Relaxed structures: Fm-3m SrS(100) on F-43m ZnS(100)

8 cells of SrS(100) on 10 of ZnS(100), with [010] along [02-1]; the film is strained by −0.3% and −0.3% in the plane and +0.4% along its normal. The learned potential PET-MAD placed the film on the substrate, for up to three pairs of terminations. DFT then relaxed up to 6 Å on each side of the interface, with the rest of the substrate held and the rest of the film rigid, and the same atoms of each slab alone.

The interface (118 S, 48 Sr and 70 Zn atoms), relaxed in r2SCAN+rVV10:
236
Lattice="-3.7975 11.3925 0 -11.3925 -3.7975 0 0 0 48" pbc="T T F"
Zn -9.499 -1.897 6.754
Zn -5.702 1.901 6.754
Zn -9.499 5.698 6.754
Zn -1.904 5.698 6.754
Zn -5.702 9.496 6.754
S -11.607 -1.897 6.954
S -7.39 -1.896 6.95
S -11.188 1.901 6.95
S -7.809 1.901 6.954
S -3.593 1.901 6.95
S -11.607 5.699 6.954
S -7.39 5.699 6.95
S -4.012 5.698 6.954
S -7.809 9.496 6.954
S -3.593 9.496 6.95
Zn -11.395 0.003 8.341
Zn -7.597 0.001 8.341
Zn -3.8 0.003 8.341
Zn -0.002 0.001 8.341
Zn -11.394 3.799 8.341
Zn -7.597 3.801 8.341
Zn -3.799 3.799 8.341
Zn -11.395 7.598 8.341
Zn -7.597 7.596 8.341
Zn -3.8 7.598 8.341
S -9.496 -0.014 9.691
S -5.698 0.018 9.693
S -1.901 -0.015 9.691
S -13.294 3.783 9.691
S -9.496 3.815 9.693
S -5.699 3.783 9.691
S -1.901 3.815 9.693
S -13.293 7.613 9.693
S -9.496 7.58 9.691
S -5.698 7.613 9.693
Zn -5.696 -1.899 11.031
Zn -9.493 1.899 11.031
Zn -1.898 1.899 11.031
Zn -13.291 5.696 11.031
Zn -5.696 5.696 11.031
Zn -9.493 -1.897 11.053
Zn -5.696 1.901 11.053
Zn -9.493 5.698 11.053
Zn -1.898 5.698 11.053
Zn -5.696 9.496 11.053
S -11.393 -1.899 12.375
S -7.595 -1.899 12.375
S -11.393 1.899 12.375
S -7.595 1.899 12.375
S -3.797 1.899 12.375
S -11.393 5.696 12.375
S -7.595 5.696 12.375
S -3.797 5.696 12.375
S -7.595 9.494 12.375
S -3.797 9.494 12.375
Zn -11.393 0 13.717
Zn -7.595 0 13.717
Zn -3.797 0 13.717
Zn 0 0 13.717
Zn -11.393 3.798 13.717
Zn -7.595 3.798 13.717
Zn -3.797 3.797 13.717
Zn -11.393 7.595 13.717
Zn -7.595 7.595 13.717
Zn -3.797 7.595 13.717
S -9.494 0 15.06
S -5.696 0 15.06
S -1.899 0 15.06
S -13.291 3.797 15.06
S -9.494 3.798 15.06
S -5.696 3.797 15.06
S -1.899 3.797 15.06
S -13.291 7.595 15.06
S -9.494 7.595 15.06
S -5.696 7.595 15.06
Zn -9.494 -1.899 16.403
Zn -5.696 -1.899 16.403
Zn -9.494 1.899 16.403
Zn -5.696 1.899 16.403
Zn -1.899 1.899 16.403
Zn -13.291 5.696 16.403
Zn -9.494 5.696 16.403
Zn -5.696 5.696 16.403
Zn -1.899 5.696 16.403
Zn -5.696 9.494 16.403
S -11.393 -1.899 17.745
S -7.595 -1.899 17.745
S -11.393 1.899 17.745
S -7.595 1.899 17.745
S -3.797 1.899 17.745
S -11.393 5.696 17.745
S -7.595 5.696 17.745
S -3.797 5.696 17.745
S -7.595 9.494 17.745
S -3.797 9.494 17.745
Zn -11.403 -0.001 19.045
Zn -7.561 0.008 19.097
Zn -3.797 0.009 19.067
Zn -11.396 3.8 19.097
Zn -7.644 3.784 19.111
Zn -3.835 3.789 19.097
Zn -15.17 7.59 19.088
Zn -11.339 7.597 19.082
Zn -7.6 7.597 19.086
Zn -3.8 7.597 19.092
S -9.518 0.032 20.343
S -1.902 -0.027 20.381
S -5.653 0.071 20.416
S -5.731 3.695 20.421
S -1.891 3.738 20.366
S -13.248 7.58 20.385
S -9.465 7.651 20.443
S -13.308 3.827 20.535
S -9.544 3.833 20.47
S -5.696 7.539 20.502
Zn -9.47 -1.872 21.653
Zn -9.507 1.861 21.746
Zn -1.851 1.862 21.739
Zn -5.646 -1.794 21.768
Zn -1.893 5.535 21.779
Zn -9.494 5.783 21.815
Zn -5.795 9.546 21.795
Zn -5.64 1.875 21.931
Zn -5.844 5.473 21.853
Zn -13.222 5.854 21.923
Zn -3.803 7.558 22.393
S -11.31 -2.189 23.035
S -7.614 -1.476 22.951
S -7.648 1.767 23.132
S -3.843 5.502 23.072
S -11.427 1.902 23.156
S -3.636 1.986 23.206
S -7.675 5.653 23.242
S -7.633 9.386 23.212
S -3.848 9.602 23.17
S -11.327 5.86 23.286
Zn -11.368 -0.184 23.966
Zn -3.115 -0.034 24.032
Zn -8.463 3.672 23.962
Zn -11.326 7.994 23.979
Sr -8.259 0.366 25.852
Sr -10.514 -3.495 25.993
Sr -4.683 7.968 26.041
S -2.007 -0.437 26.053
Sr -12.315 2.416 26.127
S -9.29 3.236 26.08
S -11.269 -0.462 26.216
Sr -2.876 2.435 26.236
S -11.383 8.713 26.195
S -5.564 1.27 26.295
Sr -6.392 4.273 26.299
S -13.265 5.161 26.318
Sr -10.336 5.956 26.299
Sr -8.534 9.722 26.28
S -3.662 5.207 26.43
S -7.511 7.017 26.422
S -10.429 -3.385 29.109
S -8.466 0.357 29.106
Sr -7.571 -2.495 29.235
S -4.713 -1.532 29.23
Sr -11.306 -0.534 29.218
Sr -1.866 -0.546 29.21
Sr -5.629 1.318 29.217
S -12.214 2.311 29.185
S -2.759 2.303 29.218
Sr -9.382 3.203 29.224
S -6.558 4.168 29.24
Sr -13.253 5.148 29.215
S -10.375 6.048 29.243
S -4.695 8.039 29.19
Sr -3.698 5.189 29.286
Sr -7.506 7.026 29.277
Sr -10.374 -3.408 32.228
S -7.526 -2.459 32.228
Sr -4.678 -1.51 32.228
S -11.323 -0.56 32.228
S -1.829 -0.56 32.228
Sr -8.475 0.389 32.228
S -5.627 1.338 32.228
Sr -12.273 2.288 32.228
Sr -2.779 2.288 32.228
S -9.424 3.237 32.228
Sr -6.576 4.187 32.228
S -13.222 5.136 32.228
S -3.728 5.136 32.228
Sr -10.374 6.085 32.228
S -7.526 7.035 32.228
Sr -4.678 7.984 32.228
S -10.374 -3.408 35.251
Sr -7.526 -2.459 35.251
S -4.678 -1.51 35.251
Sr -11.323 -0.56 35.251
Sr -1.829 -0.56 35.251
S -8.475 0.389 35.251
Sr -5.627 1.338 35.251
S -12.273 2.288 35.251
S -2.779 2.288 35.251
Sr -9.424 3.237 35.251
S -6.576 4.187 35.251
Sr -13.222 5.136 35.251
Sr -3.728 5.136 35.251
S -10.374 6.085 35.251
Sr -7.526 7.035 35.251
S -4.678 7.984 35.251
Sr -10.37 -3.406 38.275
S -7.523 -2.455 38.259
Sr -4.674 -1.507 38.275
S -11.321 -0.557 38.259
S -1.827 -0.557 38.259
Sr -8.472 0.392 38.275
S -5.625 1.342 38.259
Sr -12.269 2.291 38.275
Sr -2.775 2.291 38.275
S -9.422 3.241 38.259
Sr -6.573 4.189 38.275
S -13.22 5.14 38.259
S -3.726 5.14 38.259
Sr -10.37 6.088 38.275
S -7.523 7.038 38.259
Sr -4.674 7.987 38.275
Sr -7.524 -2.458 41.219
Sr -11.322 -0.559 41.219
Sr -1.828 -0.56 41.219
Sr -5.625 1.339 41.219
Sr -9.423 3.238 41.219
Sr -13.22 5.137 41.219
Sr -3.727 5.137 41.219
Sr -7.524 7.035 41.219
S -10.372 -3.407 41.264
S -4.676 -1.508 41.264
S -8.473 0.391 41.264
S -12.271 2.289 41.264
S -2.777 2.289 41.264
S -6.575 4.188 41.264
S -10.372 6.087 41.264
S -4.676 7.986 41.264

The strained slab of Fm-3m SrS(100) alone (48 S and 48 Sr atoms), relaxed in r2SCAN+rVV10:
96
Lattice="-3.7975 11.3925 0 -11.3925 -3.7975 0 0 0 28.8" pbc="T T F"
Sr -10.378 -3.409 6.919
S -7.53 -2.46 6.873
Sr -4.682 -1.511 6.92
S -11.328 -0.561 6.874
S -1.834 -0.56 6.875
Sr -8.48 0.389 6.92
S -5.631 1.339 6.873
Sr -12.276 2.287 6.919
Sr -2.784 2.287 6.919
S -9.428 3.238 6.875
Sr -6.579 4.187 6.92
S -13.226 5.136 6.873
S -3.733 5.136 6.872
Sr -10.377 6.084 6.919
S -7.53 7.035 6.873
Sr -4.681 7.984 6.92
S -10.38 -3.407 9.881
Sr -7.531 -2.459 9.865
S -4.684 -1.508 9.882
Sr -11.328 -0.56 9.865
Sr -1.834 -0.56 9.865
S -8.481 0.39 9.881
Sr -5.632 1.339 9.866
S -12.278 2.289 9.882
S -2.785 2.289 9.882
Sr -9.43 3.237 9.865
S -6.582 4.188 9.882
Sr -13.227 5.136 9.865
Sr -3.733 5.136 9.866
S -10.38 6.086 9.882
Sr -7.531 7.035 9.866
S -4.684 7.986 9.882
Sr -10.379 -3.409 12.892
S -7.531 -2.459 12.892
Sr -4.683 -1.51 12.892
S -11.329 -0.56 12.892
S -1.835 -0.56 12.892
Sr -8.48 0.389 12.892
S -5.632 1.338 12.892
Sr -12.278 2.288 12.892
Sr -2.784 2.288 12.892
S -9.43 3.237 12.892
Sr -6.582 4.186 12.892
S -13.227 5.136 12.892
S -3.734 5.136 12.892
Sr -10.379 6.085 12.892
S -7.531 7.035 12.892
Sr -4.683 7.984 12.892
S -10.379 -3.409 15.915
Sr -7.531 -2.459 15.915
S -4.683 -1.51 15.915
Sr -11.329 -0.56 15.915
Sr -1.835 -0.56 15.915
S -8.48 0.389 15.915
Sr -5.632 1.338 15.915
S -12.278 2.288 15.915
S -2.784 2.288 15.915
Sr -9.43 3.237 15.915
S -6.582 4.186 15.915
Sr -13.227 5.136 15.915
Sr -3.734 5.136 15.915
S -10.379 6.085 15.915
Sr -7.531 7.035 15.915
S -4.683 7.984 15.915
Sr -10.376 -3.406 18.939
S -7.529 -2.456 18.923
Sr -4.68 -1.507 18.939
S -11.326 -0.557 18.923
S -1.833 -0.557 18.923
Sr -8.477 0.392 18.939
S -5.63 1.342 18.923
Sr -12.275 2.29 18.939
Sr -2.781 2.291 18.939
S -9.428 3.24 18.923
Sr -6.578 4.189 18.939
S -13.225 5.139 18.923
S -3.731 5.139 18.923
Sr -10.376 6.088 18.939
S -7.529 7.038 18.923
Sr -4.68 7.987 18.939
S -10.378 -3.407 21.928
Sr -7.529 -2.459 21.883
S -4.681 -1.508 21.928
Sr -11.327 -0.56 21.883
Sr -1.833 -0.56 21.883
S -8.479 0.39 21.928
Sr -5.631 1.339 21.883
S -12.276 2.289 21.928
S -2.783 2.289 21.928
Sr -9.428 3.238 21.883
S -6.58 4.188 21.928
Sr -13.226 5.136 21.883
Sr -3.732 5.136 21.883
S -10.378 6.086 21.928
Sr -7.529 7.035 21.883
S -4.681 7.985 21.928

The interface (118 S, 48 Sr and 70 Zn atoms), relaxed in r2SCAN+rVV10:
236
Lattice="-3.7975 11.3925 0 -11.3925 -3.7975 0 0 0 50.4" pbc="T T F"
S -11.397 -1.899 6.554
S -7.599 1.899 6.554
S -11.397 5.696 6.554
S -3.802 5.696 6.554
S -7.599 9.494 6.554
Zn -11.396 -3.345 8.164
Zn -11.395 -0.449 8.162
Zn -3.8 -0.449 8.162
Zn -7.599 0.452 8.164
Zn -7.597 3.349 8.162
Zn -11.396 4.25 8.164
Zn -3.801 4.25 8.164
Zn -11.395 7.146 8.162
Zn -3.8 7.146 8.162
Zn -7.599 8.047 8.164
S -9.5 0.003 9.427
S -5.699 0.003 9.425
S -1.905 0.003 9.427
S -13.297 3.801 9.427
S -9.496 3.8 9.425
S -5.702 3.801 9.427
S -1.901 3.8 9.425
S -13.294 7.598 9.425
S -9.5 7.598 9.427
S -5.699 7.598 9.425
Zn -9.471 -1.896 10.78
Zn -5.725 -1.896 10.781
Zn -13.268 1.902 10.78
Zn -9.522 1.902 10.781
Zn -5.673 1.902 10.78
Zn -1.927 1.902 10.781
Zn -13.32 5.699 10.781
Zn -9.471 5.699 10.78
Zn -5.725 5.699 10.781
Zn -5.673 9.497 10.78
S -11.395 -1.899 12.107
S -7.598 -1.898 12.136
S -11.395 1.899 12.136
S -7.598 1.899 12.107
S -3.8 1.899 12.136
S -11.395 5.696 12.107
S -7.598 5.697 12.136
S -3.8 5.696 12.107
S -7.598 9.494 12.107
S -3.8 9.494 12.136
Zn -11.393 0 13.463
Zn -7.595 0 13.463
Zn -3.797 0 13.463
Zn 0 0 13.463
Zn -11.393 3.798 13.463
Zn -7.595 3.798 13.463
Zn -3.797 3.797 13.463
Zn -11.393 7.595 13.463
Zn -7.595 7.595 13.463
Zn -3.797 7.595 13.463
S -9.494 0 14.805
S -5.696 0 14.805
S -1.899 0 14.805
S -13.291 3.797 14.805
S -9.494 3.798 14.805
S -5.696 3.797 14.805
S -1.899 3.797 14.805
S -13.291 7.595 14.805
S -9.494 7.595 14.805
S -5.696 7.595 14.805
Zn -9.494 -1.899 16.148
Zn -5.696 -1.899 16.148
Zn -9.494 1.899 16.148
Zn -5.696 1.899 16.148
Zn -1.899 1.899 16.148
Zn -13.291 5.696 16.148
Zn -9.494 5.696 16.148
Zn -5.696 5.696 16.148
Zn -1.899 5.696 16.148
Zn -5.696 9.494 16.148
S -11.393 -1.899 17.49
S -7.595 -1.899 17.49
S -11.393 1.899 17.49
S -7.595 1.899 17.49
S -3.797 1.899 17.49
S -11.393 5.696 17.49
S -7.595 5.696 17.49
S -3.797 5.696 17.49
S -7.595 9.494 17.49
S -3.797 9.494 17.49
Zn -11.393 0 18.833
Zn -7.595 0 18.833
Zn -3.797 0 18.833
Zn 0 0 18.833
Zn -11.393 3.798 18.833
Zn -7.595 3.798 18.833
Zn -3.797 3.797 18.833
Zn -11.393 7.595 18.833
Zn -7.595 7.595 18.833
Zn -3.797 7.595 18.833
S -9.496 -0.007 20.164
S -5.693 -0.01 20.175
S -1.9 -0.006 20.166
S -13.29 3.797 20.166
S -9.496 3.798 20.177
S -5.694 3.796 20.164
S -1.899 3.793 20.198
S -13.286 7.585 20.194
S -9.494 7.591 20.173
S -5.701 7.599 20.191
Zn -9.489 -1.88 21.52
Zn -13.29 1.927 21.527
Zn -9.508 1.876 21.504
Zn -5.674 1.91 21.502
Zn -1.898 1.862 21.53
Zn -13.273 5.662 21.529
Zn -9.495 5.708 21.516
Zn -5.699 5.672 21.515
Zn -9.493 9.474 21.517
Zn -5.711 9.52 21.527
S -7.59 1.891 22.817
S -11.382 -1.924 22.877
S -7.586 -1.885 22.882
S -11.387 1.922 22.88
S -3.801 1.859 22.883
S -11.373 5.682 22.908
S -7.6 5.674 22.876
S -3.808 5.71 22.873
S -7.611 9.492 22.902
S -3.796 9.486 22.871
Zn -11.902 -0.001 24.082
Zn -7.182 0.034 24.146
Zn -7.993 3.756 24.134
Zn -3.295 3.788 24.081
Zn -14.707 7.563 24.136
Zn -11.814 7.606 24.139
Zn -7.183 7.571 24.141
Zn -4.267 7.609 24.138
Zn -4.274 -0.028 24.203
Zn -10.903 3.802 24.199
S -5.722 7.549 25.747
S -5.756 0.179 25.787
S -9.415 3.584 25.775
S -1.903 3.789 25.758
S -13.264 7.647 25.757
S -9.442 7.488 28.652
S -9.436 -1.953 28.801
Sr -6.571 -1.048 28.752
S -3.686 -0.113 28.753
Sr -0.867 0.848 28.849
Sr -10.389 0.867 28.845
S -7.547 1.789 28.781
Sr -4.695 2.705 28.832
S -11.397 3.687 28.76
Sr -8.512 4.628 28.752
S -5.643 5.526 28.78
Sr -12.312 6.549 28.757
Sr -2.817 6.514 28.84
Sr -6.569 8.419 28.759
S -3.74 9.378 28.763
S -1.841 3.679 28.901
Sr -9.439 7.484 31.728
Sr -9.425 -2 31.773
S -6.575 -1.063 31.754
Sr -3.733 -0.124 31.761
S -0.884 0.833 31.791
S -10.389 0.851 31.792
Sr -7.541 1.787 31.765
S -4.693 2.722 31.786
Sr -11.348 3.697 31.763
Sr -1.845 3.684 31.819
S -8.505 4.638 31.753
Sr -5.654 5.572 31.764
S -12.285 6.543 31.754
S -2.804 6.533 31.788
S -6.592 8.421 31.754
Sr -3.742 9.379 31.762
S -9.439 -2.011 34.783
Sr -6.591 -1.062 34.783
S -3.743 -0.112 34.783
Sr -10.388 0.837 34.783
Sr -0.895 0.837 34.783
S -7.54 1.786 34.783
Sr -4.692 2.736 34.783
S -11.338 3.685 34.783
S -1.844 3.685 34.783
Sr -8.49 4.635 34.783
S -5.641 5.584 34.783
Sr -12.287 6.533 34.783
Sr -2.793 6.533 34.783
S -9.439 7.483 34.783
Sr -6.591 8.432 34.783
S -3.743 9.381 34.783
Sr -9.439 -2.011 37.806
S -6.591 -1.062 37.806
Sr -3.743 -0.112 37.806
S -10.388 0.837 37.806
S -0.895 0.837 37.806
Sr -7.54 1.786 37.806
S -4.692 2.736 37.806
Sr -11.338 3.685 37.806
Sr -1.844 3.685 37.806
S -8.49 4.635 37.806
Sr -5.641 5.584 37.806
S -12.287 6.533 37.806
S -2.793 6.533 37.806
Sr -9.439 7.483 37.806
S -6.591 8.432 37.806
Sr -3.743 9.381 37.806
S -9.437 -2.008 40.814
Sr -6.587 -1.059 40.83
S -3.74 -0.109 40.814
Sr -10.385 0.84 40.83
Sr -0.891 0.84 40.83
S -7.538 1.79 40.814
Sr -4.689 2.739 40.83
S -11.335 3.689 40.814
S -1.842 3.689 40.814
Sr -8.486 4.637 40.83
S -5.639 5.587 40.814
Sr -12.284 6.536 40.83
Sr -2.79 6.536 40.83
S -9.437 7.486 40.814
Sr -6.587 8.435 40.83
S -3.741 9.385 40.814
Sr -9.437 -2.01 43.774
S -6.589 -1.06 43.819
Sr -3.741 -0.112 43.774
S -10.387 0.838 43.819
S -0.893 0.838 43.819
Sr -7.539 1.787 43.774
S -4.691 2.737 43.819
Sr -11.336 3.686 43.774
Sr -1.842 3.686 43.774
S -8.488 4.636 43.819
Sr -5.64 5.585 43.774
S -12.286 6.535 43.819
S -2.792 6.535 43.819
Sr -9.437 7.483 43.774
S -6.589 8.433 43.819
Sr -3.741 9.382 43.774
